Relaxed point defects in AlS (P63/mmc)

Each is one defect in a periodic cell, named by the atoms that it adds and removes. Nearby atoms may have rearranged, and its site needn't be the most stable one. Unless it was free, the lattice is the bulk crystal's, which may come from another functional.

One Al vacancy (Al35S36, charge +1), relaxed in r2SCAN+rVV10:
71
Lattice="10.6902 0 0 5.3451 9.258 0 0 0 15.903" pbc="T T T"
S 5.095 0.968 1.529
S 12.295 7.032 1.548
S 8.743 0.935 1.555
S 7.084 4.109 1.63
S 5.321 7.192 1.587
S 3.478 4.077 1.653
S 8.834 7.175 1.936
Al 6.99 1.931 2.442
Al 14.094 8.179 2.461
S 1.43 1.218 2.567
S 10.654 3.726 2.579
Al 8.82 5.04 2.74
Al 5.268 5.134 2.652
Al 10.731 8.265 2.697
Al 3.582 2.099 2.837
Al 12.503 5.146 2.84
Al 6.969 8.219 2.76
Al 10.993 2.227 4.558
Al 7.113 2.08 5.049
Al 14.289 8.199 5.06
Al 5.378 5.196 5.239
Al 10.866 8.342 5.299
Al 3.772 2.163 5.403
Al 9.04 5.154 5.398
Al 12.661 5.275 5.398
Al 7.172 8.332 5.391
S 9.177 1.188 5.595
S 1.81 1.211 6.141
S 10.861 4.044 6.139
S 7.202 4.11 6.182
S 9.019 7.274 6.232
S 5.371 7.277 6.261
S 5.533 1.082 6.42
S 12.603 7.344 6.408
S 3.708 4.205 6.463
S 3.544 2.042 9.574
S 7.12 2.046 9.594
S 10.669 2.041 9.565
S 5.339 5.135 9.586
S 8.894 5.131 9.561
S 12.452 5.128 9.574
S 7.114 8.217 9.563
S 10.67 8.214 9.587
S 14.243 8.222 9.595
Al 1.758 1.018 10.619
Al 5.329 1.021 10.624
Al 8.903 1.023 10.644
Al 3.55 4.104 10.619
Al 7.121 4.109 10.633
Al 10.671 4.095 10.62
Al 5.34 7.193 10.632
Al 8.886 7.183 10.626
Al 12.459 7.184 10.623
Al 1.751 1.016 13.217
Al 5.317 1.018 13.216
Al 8.897 1.02 13.242
Al 3.542 4.101 13.21
Al 7.115 4.11 13.227
Al 10.665 4.092 13.218
Al 5.336 7.189 13.226
Al 8.882 7.182 13.222
Al 12.45 7.179 13.215
S 3.533 2.044 14.256
S 7.098 2.046 14.261
S 10.673 2.045 14.291
S 5.321 5.126 14.266
S 8.895 5.13 14.288
S 12.447 5.121 14.256
S 7.111 8.221 14.283
S 10.667 8.213 14.252
S 14.23 8.206 14.258

One Al vacancy (Al35S36, charge -1), relaxed in r2SCAN+rVV10:
71
Lattice="10.6902 0 0 5.3451 9.258 0 0 0 15.903" pbc="T T T"
S 8.756 0.949 1.53
S 5.16 0.992 1.588
S 3.513 4.096 1.638
S 7.11 4.143 1.598
S 12.338 7.073 1.587
S 5.353 7.188 1.604
S 8.863 7.185 1.652
S 1.474 1.16 2.47
Al 7.06 1.996 2.494
S 10.639 3.793 2.464
Al 14.157 8.215 2.497
Al 5.318 5.136 2.669
Al 10.646 8.213 2.673
Al 3.557 2.1 2.807
Al 12.493 5.13 2.804
Al 8.808 5.166 2.8
Al 7.09 8.144 2.805
Al 10.986 2.238 4.422
Al 7.146 2.141 5.057
Al 14.325 8.218 5.059
Al 5.406 5.188 5.277
Al 8.933 5.237 5.333
Al 12.638 5.257 5.347
Al 7.214 8.218 5.338
Al 10.746 8.272 5.289
Al 3.737 2.159 5.352
S 9.202 1.208 5.597
S 1.791 1.171 6.047
S 10.809 4.062 6.04
S 5.517 1.067 6.343
S 7.183 4.109 6.313
S 5.36 7.267 6.312
S 12.581 7.344 6.342
S 3.677 4.192 6.451
S 9.005 7.263 6.45
S 3.542 2.037 9.592
S 7.117 2.038 9.612
S 10.661 2.035 9.584
S 5.332 5.13 9.61
S 8.892 5.126 9.597
S 12.448 5.128 9.594
S 7.108 8.215 9.597
S 10.674 8.215 9.612
S 14.236 8.222 9.612
Al 1.754 1.018 10.635
Al 5.327 1.018 10.645
Al 3.544 4.099 10.633
Al 7.115 4.099 10.649
Al 10.672 4.089 10.635
Al 5.33 7.191 10.649
Al 8.889 7.185 10.643
Al 12.458 7.184 10.646
Al 8.897 1.017 10.672
Al 1.747 1.016 13.229
Al 5.318 1.015 13.233
Al 3.536 4.095 13.225
Al 7.108 4.097 13.239
Al 10.666 4.084 13.229
Al 5.323 7.186 13.239
Al 8.884 7.182 13.234
Al 12.45 7.179 13.234
Al 8.89 1.013 13.27
S 3.529 2.038 14.269
S 7.091 2.043 14.28
S 10.672 2.042 14.304
S 5.316 5.122 14.267
S 8.892 5.123 14.279
S 12.442 5.117 14.269
S 7.105 8.217 14.278
S 10.665 8.211 14.265
S 14.227 8.199 14.281

One Al vacancy (Al35S36, charge -3), loosely relaxed in r2SCAN+rVV10:
71
Lattice="10.6902 0 0 5.3451 9.258 0 0 0 15.903" pbc="T T T"
S 1.779 1.047 1.599
S 8.916 1.038 1.599
S 10.7 4.12 1.576
S 5.346 1.05 1.675
S 3.568 4.119 1.69
S 7.136 4.116 1.682
S 5.349 7.213 1.676
S 8.892 7.194 1.691
S 12.491 7.192 1.681
Al 3.468 1.999 2.645
Al 7.226 1.997 2.639
Al 9.025 5.078 2.64
Al 12.367 5.086 2.645
Al 7.127 8.36 2.641
Al 14.253 8.351 2.639
Al 5.353 5.152 2.687
Al 10.69 8.231 2.656
Al 10.707 2.081 5.114
Al 3.541 2.034 5.24
Al 7.162 2.038 5.234
Al 8.96 5.122 5.233
Al 12.435 5.13 5.24
Al 10.694 8.232 5.247
Al 7.133 8.276 5.232
Al 14.257 8.27 5.233
Al 5.353 5.151 5.264
S 5.356 1.035 6.311
S 3.564 4.116 6.296
S 7.145 4.115 6.297
S 5.352 7.218 6.302
S 8.91 7.202 6.294
S 12.483 7.207 6.305
S 1.791 1.032 6.373
S 8.92 1.036 6.357
S 10.699 4.127 6.393
S 7.115 2.05 9.606
S 3.554 2.054 9.605
S 10.68 2.055 9.603
S 5.337 5.143 9.595
S 8.899 5.137 9.604
S 12.462 5.139 9.602
S 7.119 8.231 9.602
S 10.678 8.22 9.604
S 14.242 8.229 9.601
Al 5.333 1.023 10.646
Al 3.556 4.116 10.647
Al 7.115 4.113 10.645
Al 5.336 7.205 10.648
Al 8.894 7.196 10.648
Al 12.467 7.197 10.648
Al 1.768 1.032 10.66
Al 8.905 1.029 10.657
Al 10.684 4.111 10.656
Al 1.765 1.034 13.247
Al 5.334 1.028 13.234
Al 8.91 1.031 13.245
Al 3.556 4.113 13.229
Al 7.116 4.11 13.23
Al 10.684 4.106 13.245
Al 5.336 7.206 13.228
Al 8.892 7.195 13.234
Al 12.47 7.196 13.23
S 3.559 2.057 14.276
S 7.113 2.053 14.272
S 10.68 2.056 14.294
S 5.337 5.143 14.27
S 8.893 5.137 14.271
S 12.469 5.14 14.272
S 7.117 8.224 14.276
S 10.68 8.221 14.264
S 14.244 8.224 14.274

One Al vacancy (Al35S36, charge -2, atomic moments summing to 0.4 μB), loosely relaxed in r2SCAN+rVV10:
71
Lattice="10.6902 0 0 5.3451 9.258 0 0 0 15.903" pbc="T T T"
S 5.347 1.041 1.622
S 8.914 7.208 1.628
S 12.48 7.202 1.625
S 1.746 1.074 1.735
S 8.936 1.051 1.696
S 3.579 4.128 1.658
S 7.134 4.125 1.658
S 10.705 4.066 1.728
S 5.355 7.212 1.655
Al 3.518 2.02 2.635
Al 7.187 2.013 2.626
Al 8.992 5.122 2.628
Al 12.41 5.124 2.633
Al 10.696 8.236 2.634
Al 7.148 8.316 2.63
Al 14.243 8.311 2.625
Al 5.356 5.157 2.679
Al 10.698 2.065 5.118
Al 3.595 2.065 5.222
Al 7.118 2.062 5.215
Al 8.916 5.169 5.214
Al 12.49 5.168 5.219
Al 7.149 8.226 5.216
Al 10.701 8.24 5.245
Al 14.252 8.225 5.214
Al 5.357 5.155 5.26
S 1.785 1.047 6.255
S 5.359 1.034 6.33
S 8.926 1.043 6.257
S 3.573 4.125 6.313
S 7.146 4.122 6.306
S 10.704 4.112 6.255
S 5.357 7.22 6.308
S 8.926 7.214 6.323
S 12.48 7.214 6.325
S 3.546 2.048 9.607
S 7.117 2.048 9.607
S 10.676 2.05 9.608
S 5.332 5.136 9.605
S 8.899 5.134 9.607
S 12.455 5.134 9.608
S 7.114 8.226 9.607
S 10.677 8.222 9.608
S 14.24 8.226 9.607
Al 3.551 4.108 10.649
Al 7.116 4.108 10.65
Al 5.333 7.197 10.649
Al 1.767 1.025 10.663
Al 5.333 1.025 10.651
Al 8.899 1.025 10.662
Al 10.678 4.105 10.663
Al 8.895 7.194 10.651
Al 12.461 7.194 10.651
Al 5.332 1.027 13.245
Al 3.549 4.108 13.245
Al 7.118 4.108 13.245
Al 5.334 7.198 13.245
Al 8.893 7.192 13.247
Al 12.463 7.192 13.245
Al 1.763 1.027 13.264
Al 8.903 1.027 13.264
Al 10.678 4.1 13.265
S 10.676 2.049 14.312
S 3.551 2.052 14.287
S 7.11 2.052 14.285
S 5.332 5.136 14.277
S 8.892 5.136 14.289
S 12.461 5.136 14.288
S 7.113 8.22 14.288
S 10.677 8.222 14.275
S 14.24 8.218 14.285

One Al vacancy (Al35S36, charge +2, atomic moments summing to 0.5 μB), loosely relaxed in r2SCAN+rVV10:
71
Lattice="10.6902 0 0 5.3451 9.258 0 0 0 15.903" pbc="T T T"
Al 8.672 5.368 1.104
S 6.797 4.176 1.417
S 8.67 7.588 1.441
S 12.297 7.16 1.472
S 5.25 7.289 1.468
S 8.793 1.044 1.632
S 5.021 1.089 1.603
S 3.278 4.127 1.584
Al 6.969 2.043 2.184
Al 5.068 5.264 2.539
Al 14.095 8.224 2.474
Al 10.6 8.247 2.566
S 1.247 1.375 2.732
S 10.099 4.573 2.703
Al 12.385 5.294 2.792
Al 6.888 8.266 2.768
Al 3.43 2.225 2.878
Al 11.26 1.754 4.931
Al 7.363 1.889 4.934
Al 9.38 4.918 4.887
Al 5.396 5.139 5.099
Al 14.405 7.998 5.063
Al 10.907 8.128 5.137
Al 12.792 5.106 5.321
Al 7.298 7.986 5.262
Al 3.844 2.049 5.387
S 7.414 4.043 5.598
S 9.267 0.951 5.729
S 11.013 3.793 6
S 9.181 6.883 6.03
S 5.702 0.946 6.183
S 2.11 0.801 6.309
S 5.475 7.087 6.304
S 12.647 7.177 6.32
S 3.845 4.085 6.445
S 3.543 2.066 9.66
S 7.109 2.087 9.736
S 10.665 2.079 9.706
S 5.341 5.146 9.739
S 12.434 5.146 9.717
S 8.888 5.152 9.679
S 7.119 8.237 9.725
S 10.653 8.239 9.711
S 14.228 8.253 9.651
Al 8.895 1.029 10.745
Al 1.77 1.059 10.73
Al 5.309 1.052 10.736
Al 3.54 4.107 10.732
Al 5.303 7.23 10.721
Al 12.463 7.226 10.718
Al 7.14 4.145 10.772
Al 10.642 4.132 10.753
Al 8.891 7.182 10.753
Al 8.89 1.033 13.335
Al 1.756 1.071 13.321
Al 5.287 1.061 13.323
Al 3.521 4.102 13.316
Al 5.282 7.237 13.293
Al 12.45 7.227 13.302
Al 7.067 4.119 13.382
Al 10.696 4.091 13.372
Al 8.876 7.261 13.363
S 5.285 5.176 14.347
S 7.066 8.261 14.348
S 3.521 2.071 14.405
S 7.089 2.059 14.377
S 10.663 2.059 14.428
S 12.442 5.164 14.365
S 14.209 8.242 14.383
S 10.668 8.256 14.366
S 8.893 5.172 14.587

One S vacancy (Al36S35, charge +2), relaxed in r2SCAN+rVV10:
71
Lattice="10.6902 0 0 5.3451 9.258 0 0 0 15.903" pbc="T T T"
S 1.806 1.046 1.612
S 5.368 1.047 1.619
S 8.931 1.046 1.612
S 3.587 4.133 1.616
S 7.15 4.134 1.617
S 10.713 4.134 1.611
S 5.369 7.218 1.617
S 8.932 7.219 1.616
S 12.495 7.219 1.618
Al 3.585 2.075 2.665
Al 7.149 2.075 2.665
Al 10.712 2.074 2.659
Al 5.366 5.16 2.667
Al 8.93 5.16 2.664
Al 12.494 5.159 2.665
Al 7.149 8.245 2.664
Al 10.712 8.246 2.665
Al 14.276 8.246 2.665
Al 10.712 2.074 5.249
Al 3.582 2.075 5.258
Al 7.152 2.075 5.258
Al 5.366 5.16 5.262
Al 8.931 5.158 5.257
Al 12.492 5.157 5.257
Al 7.147 8.248 5.257
Al 10.711 8.246 5.257
Al 14.277 8.25 5.258
S 1.799 1.049 6.311
S 5.368 1.048 6.306
S 8.938 1.05 6.314
S 3.585 4.133 6.313
S 7.151 4.133 6.313
S 10.713 4.127 6.311
S 5.368 7.221 6.313
S 8.93 7.218 6.307
S 12.496 7.218 6.306
S 3.509 2.043 9.532
S 7.136 2.041 9.533
S 8.902 5.098 9.533
S 12.437 5.094 9.534
S 7.089 8.238 9.535
S 10.667 8.209 9.49
S 14.249 8.235 9.53
S 5.324 5.125 9.587
Al 5.326 1.002 10.547
Al 8.896 7.187 10.547
Al 12.445 7.19 10.547
Al 3.545 4.097 10.638
Al 7.107 4.098 10.636
Al 5.325 7.183 10.635
Al 2.129 0.8 10.818
Al 8.522 0.798 10.818
Al 10.669 4.521 10.816
Al 5.327 1.002 13.201
Al 3.548 4.1 13.232
Al 7.104 4.102 13.229
Al 5.326 7.179 13.228
Al 8.903 7.191 13.192
Al 12.444 7.193 13.199
Al 1.789 0.998 13.373
Al 8.864 0.996 13.374
Al 10.671 4.128 13.372
S 10.67 8.212 14.232
S 3.576 2.05 14.285
S 10.67 2.04 14.285
S 7.074 2.052 14.283
S 5.325 5.126 14.252
S 8.864 5.153 14.279
S 12.475 5.15 14.281
S 7.118 8.176 14.277
S 14.227 8.176 14.284

One S vacancy (Al36S35, charge -2), relaxed in r2SCAN+rVV10:
71
Lattice="10.6902 0 0 5.3451 9.258 0 0 0 15.903" pbc="T T T"
S 1.795 1.033 1.644
S 8.915 1.038 1.645
S 3.574 4.121 1.643
S 7.139 4.124 1.649
S 10.702 4.128 1.65
S 5.356 7.206 1.644
S 5.36 1.038 1.654
S 8.925 7.214 1.655
S 12.485 7.213 1.655
Al 3.571 2.064 2.699
Al 7.136 2.067 2.698
Al 10.703 2.061 2.682
Al 5.349 5.143 2.694
Al 12.488 5.147 2.696
Al 8.918 5.151 2.691
Al 7.133 8.234 2.692
Al 10.705 8.24 2.7
Al 14.27 8.236 2.697
Al 3.567 2.057 5.278
Al 7.138 2.065 5.285
Al 10.701 2.055 5.263
Al 5.348 5.138 5.274
Al 8.92 5.147 5.278
Al 12.482 5.139 5.279
Al 7.134 8.23 5.277
Al 10.707 8.236 5.284
Al 14.271 8.229 5.284
S 1.783 1.029 6.324
S 5.358 1.039 6.326
S 8.925 1.036 6.325
S 3.572 4.114 6.324
S 7.14 4.126 6.319
S 10.697 4.111 6.32
S 5.36 7.197 6.322
S 8.924 7.208 6.314
S 12.488 7.201 6.326
S 3.406 1.993 9.619
S 7.206 2.001 9.596
S 12.359 5.034 9.629
S 5.283 5.092 9.582
S 8.872 5.135 9.582
S 7.124 8.175 9.593
S 10.667 8.198 9.574
S 14.23 8.277 9.58
Al 1.442 0.983 10.644
Al 5.325 1.026 10.572
Al 9.403 1.263 10.597
Al 3.495 4.057 10.621
Al 7.114 4.059 10.589
Al 5.293 7.209 10.579
Al 8.896 7.164 10.63
Al 12.469 7.16 10.586
Al 10.518 3.926 10.704
Al 9.024 1.109 13.129
Al 5.345 1.036 13.165
Al 1.78 1.071 13.2
Al 3.57 4.116 13.216
Al 7.127 4.111 13.174
Al 10.703 4.188 13.244
Al 5.331 7.22 13.159
Al 8.904 7.19 13.202
Al 12.482 7.191 13.174
S 7.152 2.041 14.197
S 5.351 5.157 14.245
S 7.113 8.243 14.234
S 10.695 8.231 14.232
S 14.254 8.279 14.2
S 3.598 2.06 14.281
S 10.732 2.118 14.329
S 8.872 5.153 14.296
S 12.518 5.177 14.315

One interstitial Al atom (Al37S36, charge +3), relaxed in r2SCAN+rVV10:
73
Lattice="10.6902 0 0 5.3451 9.258 0 0 0 15.903" pbc="T T T"
Al 5.346 9.256 0.001
S 5.358 1.025 1.546
S 3.562 4.135 1.543
S 7.158 4.135 1.525
S 1.686 0.976 1.579
S 9.03 0.974 1.591
S 10.703 4.106 1.592
S 8.904 7.222 1.591
S 12.505 7.224 1.584
S 5.355 7.339 1.597
Al 3.596 2.082 2.568
Al 7.108 2.093 2.569
Al 5.363 5.11 2.569
Al 8.927 5.158 2.647
Al 12.473 5.164 2.646
Al 10.705 8.225 2.647
Al 10.706 2.135 2.769
Al 7.201 8.21 2.77
Al 14.2 8.205 2.774
Al 3.538 2.048 5.19
Al 7.167 2.06 5.193
Al 5.363 5.179 5.193
Al 8.934 5.163 5.245
Al 12.466 5.168 5.242
Al 10.704 8.217 5.242
Al 10.704 2.083 5.346
Al 7.154 8.235 5.347
Al 14.251 8.232 5.348
S 5.356 1.057 6.185
S 3.589 4.117 6.191
S 7.131 4.121 6.212
S 1.81 1.05 6.328
S 8.902 1.054 6.317
S 10.704 4.15 6.321
S 5.36 7.187 6.313
S 8.942 7.201 6.323
S 12.466 7.202 6.327
S 3.572 2.052 9.576
S 7.096 2.053 9.582
S 10.679 2.067 9.591
S 5.334 5.104 9.583
S 7.136 8.2 9.586
S 14.228 8.204 9.575
S 8.908 5.133 9.692
S 12.45 5.137 9.713
S 10.682 8.197 9.718
Al 1.788 1.021 10.556
Al 8.885 1.019 10.557
Al 5.335 7.171 10.558
Al 5.333 1.037 10.662
Al 3.572 4.086 10.662
Al 7.105 4.092 10.66
Al 10.676 4.075 10.711
Al 8.871 7.194 10.71
Al 12.501 7.206 10.713
Al 8.837 1.045 13.134
Al 1.837 1.05 13.131
Al 5.332 7.12 13.136
Al 5.335 1.031 13.258
Al 3.565 4.091 13.259
Al 7.111 4.096 13.258
Al 10.675 4.144 13.336
Al 8.93 7.161 13.335
Al 12.441 7.173 13.336
S 10.682 1.916 14.308
S 3.533 2.031 14.319
S 7.135 2.033 14.315
S 5.335 5.148 14.311
S 7.009 8.281 14.313
S 14.352 8.278 14.325
S 8.881 5.119 14.379
S 12.475 5.12 14.362
S 10.68 8.231 14.358

One interstitial Al atom (Al37S36, charge -1), relaxed in r2SCAN+rVV10:
73
Lattice="10.6902 0 0 5.3451 9.258 0 0 0 15.903" pbc="T T T"
S 12.458 7.11 1.314
S 5.373 1.075 1.596
S 8.844 1.089 1.595
S 3.577 4.128 1.551
S 10.692 4.133 1.558
S 7.123 4.234 1.615
S 5.227 7.275 1.691
S 8.972 7.258 1.667
S 1.772 0.923 1.821
Al 7.102 2.159 2.639
Al 12.471 5.168 2.605
Al 10.897 8.188 2.576
Al 13.991 8.225 2.579
Al 3.594 2.121 2.695
Al 10.615 2.128 2.701
Al 5.303 5.201 2.667
Al 8.946 5.196 2.671
Al 5.789 8.749 3.393
Al 8.398 8.72 3.358
Al 3.55 2.024 5.228
Al 10.661 2.01 5.222
Al 7.103 2.107 5.215
Al 12.471 5.191 5.235
Al 10.678 8.247 5.152
Al 14.212 8.284 5.162
Al 5.306 5.128 5.259
Al 8.947 5.122 5.26
Al 7.126 8.252 5.549
S 5.36 1.033 6.253
S 8.853 1.052 6.272
S 3.546 4.116 6.305
S 7.125 4.148 6.294
S 10.722 4.112 6.298
S 5.253 7.173 6.335
S 12.459 7.226 6.307
S 1.766 1.113 6.398
S 8.969 7.157 6.366
S 3.527 2.036 9.561
S 7.088 2.042 9.562
S 10.65 2.037 9.56
S 5.31 5.124 9.562
S 8.871 5.123 9.563
S 12.436 5.123 9.56
S 7.089 8.209 9.556
S 10.652 8.215 9.565
S 14.217 8.215 9.564
Al 1.745 1.012 10.599
Al 5.311 1.014 10.606
Al 8.87 1.015 10.605
Al 3.529 4.096 10.599
Al 7.091 4.098 10.608
Al 10.656 4.096 10.599
Al 5.307 7.183 10.601
Al 8.874 7.183 10.601
Al 12.436 7.182 10.597
Al 1.745 1.005 13.192
Al 5.309 1.017 13.196
Al 8.871 1.018 13.195
Al 3.532 4.094 13.189
Al 7.091 4.102 13.198
Al 10.652 4.094 13.189
Al 5.314 7.187 13.192
Al 8.866 7.186 13.193
Al 12.436 7.185 13.186
S 3.521 2.037 14.239
S 7.088 2.044 14.24
S 10.656 2.037 14.239
S 5.306 5.129 14.236
S 8.874 5.128 14.236
S 12.436 5.121 14.218
S 7.088 8.211 14.246
S 10.65 8.213 14.226
S 14.217 8.215 14.225

One interstitial S atom (Al36S37, charge +2), relaxed in r2SCAN+rVV10:
73
Lattice="10.6902 0 0 5.3451 9.258 0 0 0 15.903" pbc="T T T"
S 5.376 6.981 1.11
S 5.364 1.071 1.52
S 8.936 1.177 1.527
S 10.718 4.207 1.53
S 1.782 1.182 1.571
S 3.59 4.122 1.663
S 7.147 4.112 1.659
S 8.888 7.255 1.836
S 12.547 7.255 1.825
Al 6.93 8.284 2.04
Al 14.502 8.283 2.045
Al 7.102 2.044 2.669
Al 3.636 2.056 2.674
Al 10.688 2.191 2.678
Al 8.952 5.082 2.69
Al 12.477 5.095 2.695
Al 5.369 5.179 2.655
Al 10.719 8.397 2.707
S 5.327 8.597 3.973
Al 10.701 8.399 5.235
Al 7.098 2.046 5.281
Al 3.628 2.058 5.277
Al 10.686 2.197 5.274
Al 8.946 5.09 5.252
Al 12.472 5.092 5.256
Al 5.364 5.182 5.302
Al 6.899 8.287 5.841
Al 14.482 8.285 5.933
S 8.861 7.265 6.089
S 12.525 7.254 6.125
S 3.586 4.122 6.29
S 7.146 4.115 6.288
S 5.359 1.071 6.427
S 1.776 1.174 6.369
S 8.932 1.184 6.426
S 10.708 4.214 6.419
S 5.377 6.988 6.838
S 3.545 2.036 9.571
S 7.106 2.037 9.581
S 10.672 2.047 9.605
S 8.887 5.132 9.56
S 12.454 5.13 9.568
S 7.112 8.22 9.591
S 10.67 8.209 9.583
S 14.23 8.217 9.577
S 5.325 5.108 9.652
Al 1.774 1.023 10.637
Al 5.324 1.015 10.632
Al 8.885 1.018 10.636
Al 3.518 4.079 10.639
Al 7.138 4.085 10.639
Al 10.669 4.121 10.629
Al 5.326 7.194 10.638
Al 8.895 7.175 10.632
Al 12.451 7.178 10.63
Al 1.775 1.026 13.219
Al 5.325 1.015 13.223
Al 8.885 1.018 13.219
Al 3.519 4.08 13.215
Al 7.139 4.085 13.215
Al 10.67 4.121 13.227
Al 5.324 7.194 13.217
Al 8.898 7.174 13.226
Al 12.452 7.178 13.224
S 5.326 5.108 14.202
S 3.547 2.036 14.285
S 7.108 2.037 14.273
S 10.672 2.047 14.251
S 8.888 5.131 14.296
S 12.455 5.131 14.287
S 7.113 8.22 14.267
S 10.672 8.209 14.273
S 14.23 8.217 14.278

One interstitial S atom (Al36S37, charge +4), loosely relaxed in r2SCAN+rVV10:
73
Lattice="10.6902 0 0 5.3451 9.258 0 0 0 15.903" pbc="T T T"
S 7.099 4.217 1.549
S 10.688 4.204 1.484
S 5.327 7.297 1.528
S 12.471 7.315 1.543
S 1.781 1.123 1.614
S 5.345 1.118 1.597
S 8.883 1.119 1.574
S 3.577 4.221 1.592
S 8.908 7.318 1.617
Al 10.655 2.122 2.579
Al 3.58 2.165 2.596
Al 7.111 2.174 2.621
Al 8.84 5.249 2.579
Al 5.352 5.273 2.632
Al 12.512 5.289 2.582
Al 7.078 8.302 2.599
Al 10.716 8.326 2.635
Al 14.258 8.31 2.616
Al 10.639 2.161 5.143
Al 3.592 2.193 5.217
Al 7.091 2.194 5.198
Al 5.352 5.293 5.233
Al 8.813 5.291 5.171
Al 12.53 5.331 5.18
Al 7.067 8.317 5.228
Al 10.713 8.35 5.22
Al 14.265 8.321 5.213
S 1.76 1.175 6.147
S 8.886 1.152 6.199
S 3.557 4.242 6.236
S 10.676 4.291 6.211
S 8.894 7.329 6.208
S 5.336 1.146 6.26
S 7.119 4.232 6.275
S 5.329 7.323 6.327
S 12.48 7.327 6.287
Al 10.674 4.217 8.604
S 10.698 2.001 8.694
S 8.812 5.135 9.439
S 12.569 5.122 9.38
S 7.171 1.919 9.586
S 7.112 8.165 9.617
S 10.681 8.157 9.599
S 3.514 1.89 9.657
S 5.337 4.988 9.781
S 14.254 8.159 9.847
Al 3.448 3.955 10.642
Al 7.222 3.951 10.644
Al 12.379 7.033 10.645
Al 8.923 7.108 10.634
Al 5.363 0.948 10.669
Al 5.408 7.089 10.689
S 10.721 2.082 10.768
Al 1.978 0.747 10.941
Al 8.725 0.896 10.886
Al 3.487 3.947 13.242
Al 7.213 3.939 13.233
Al 12.389 7.028 13.234
Al 5.372 0.94 13.283
Al 5.443 7.096 13.324
Al 8.941 7.095 13.256
Al 1.937 0.799 13.489
Al 8.827 0.961 13.557
S 5.356 4.974 14.139
S 14.248 8.064 14.203
S 10.699 8.131 14.307
S 10.744 1.864 14.388
S 3.636 1.971 14.41
S 8.845 5.078 14.402
S 7.068 1.996 14.463
S 12.592 5.093 14.474
S 7.189 8.013 14.477
Al 10.713 4.034 14.962

One interstitial S atom (Al36S37, charge -2), relaxed in r2SCAN+rVV10:
73
Lattice="10.6902 0 0 5.3451 9.258 0 0 0 15.903" pbc="T T T"
S 1.87 1.091 1.527
S 10.738 4.181 1.527
S 8.981 7.223 1.529
S 12.498 7.226 1.537
S 8.917 1.087 1.563
S 5.395 7.194 1.572
S 5.39 1.056 1.683
S 3.603 4.155 1.681
S 7.185 4.156 1.675
Al 3.561 2.066 2.687
Al 7.204 2.075 2.689
Al 10.747 2.115 2.671
Al 5.393 5.212 2.69
Al 9.003 5.206 2.667
Al 12.466 5.205 2.668
Al 10.732 8.206 2.668
Al 7.201 8.275 2.672
Al 14.287 8.26 2.676
S 0.082 0.065 3.975
Al 3.562 2.066 5.263
Al 7.205 2.076 5.26
Al 10.748 2.116 5.278
Al 5.393 5.211 5.261
Al 9.003 5.206 5.283
Al 12.467 5.204 5.283
Al 10.733 8.205 5.283
Al 7.2 8.273 5.279
Al 14.289 8.26 5.273
S 5.391 1.056 6.267
S 3.603 4.155 6.27
S 7.185 4.156 6.276
S 1.871 1.091 6.421
S 8.918 1.087 6.386
S 10.738 4.182 6.423
S 5.392 7.193 6.38
S 8.981 7.222 6.422
S 12.5 7.225 6.412
S 3.56 2.047 9.597
S 7.117 2.046 9.59
S 10.683 2.045 9.596
S 5.337 5.129 9.589
S 8.897 5.129 9.601
S 12.467 5.13 9.594
S 7.119 8.217 9.595
S 10.683 8.22 9.594
S 14.247 8.218 9.597
Al 1.777 1.018 10.632
Al 5.342 1.018 10.635
Al 8.9 1.02 10.632
Al 3.559 4.107 10.634
Al 7.116 4.102 10.634
Al 10.686 4.105 10.632
Al 5.34 7.187 10.632
Al 8.904 7.192 10.632
Al 12.465 7.189 10.632
Al 1.777 1.019 13.222
Al 5.343 1.017 13.22
Al 8.9 1.02 13.222
Al 3.559 4.107 13.22
Al 7.116 4.102 13.22
Al 10.686 4.104 13.222
Al 5.34 7.187 13.223
Al 8.904 7.192 13.222
Al 12.465 7.189 13.222
S 3.56 2.047 14.257
S 7.118 2.046 14.265
S 10.683 2.045 14.259
S 5.338 5.13 14.265
S 8.897 5.129 14.254
S 12.467 5.13 14.26
S 7.119 8.218 14.259
S 10.683 8.22 14.26
S 14.247 8.218 14.257

One interstitial S atom (Al36S37, charge +1, atomic moments summing to 0.4 μB), relaxed in r2SCAN+rVV10:
73
Lattice="10.6902 0 0 5.3451 9.258 0 0 0 15.903" pbc="T T T"
S 5.498 7.068 1.239
S 8.91 1.227 1.332
S 5.376 1.068 1.56
S 3.604 4.137 1.62
S 10.755 4.174 1.554
S 7.173 4.129 1.712
S 12.503 7.229 1.658
S 8.934 7.251 1.744
S 1.763 1.066 1.815
Al 14.435 8.321 1.943
Al 7.005 8.186 2.547
Al 7.174 2.02 2.656
Al 3.655 2.097 2.688
Al 10.581 2.149 2.678
Al 9.005 5.134 2.689
Al 12.512 5.131 2.68
Al 5.366 5.209 2.653
Al 10.739 8.336 2.692
S 15.334 8.679 3.978
Al 7.172 2.02 5.294
Al 3.652 2.096 5.26
Al 10.58 2.15 5.271
Al 9.003 5.135 5.258
Al 12.511 5.131 5.269
Al 5.365 5.209 5.298
Al 10.736 8.336 5.255
Al 6.992 8.188 5.39
Al 14.431 8.321 6.012
S 1.76 1.065 6.132
S 7.172 4.129 6.237
S 8.925 7.255 6.196
S 3.602 4.136 6.329
S 12.499 7.229 6.291
S 5.374 1.067 6.388
S 10.753 4.176 6.393
S 8.908 1.228 6.619
S 5.497 7.068 6.711
S 3.542 2.04 9.554
S 7.101 2.042 9.612
S 10.679 2.045 9.606
S 5.324 5.116 9.619
S 8.888 5.128 9.556
S 12.455 5.13 9.594
S 7.117 8.22 9.611
S 10.672 8.211 9.585
S 14.236 8.214 9.573
Al 1.782 1.027 10.637
Al 5.307 1.014 10.632
Al 8.894 1.014 10.634
Al 3.537 4.078 10.635
Al 7.127 4.106 10.636
Al 10.662 4.115 10.63
Al 5.328 7.187 10.635
Al 8.901 7.169 10.631
Al 12.454 7.188 10.63
Al 1.782 1.027 13.215
Al 5.308 1.014 13.22
Al 8.894 1.014 13.218
Al 3.537 4.079 13.218
Al 7.127 4.106 13.216
Al 10.662 4.115 13.222
Al 5.328 7.187 13.217
Al 8.901 7.169 13.221
Al 12.455 7.188 13.222
S 7.101 2.042 14.24
S 10.679 2.045 14.246
S 5.324 5.117 14.233
S 7.117 8.22 14.241
S 3.543 2.04 14.298
S 8.888 5.128 14.297
S 12.455 5.13 14.259
S 10.672 8.211 14.267
S 14.236 8.214 14.28
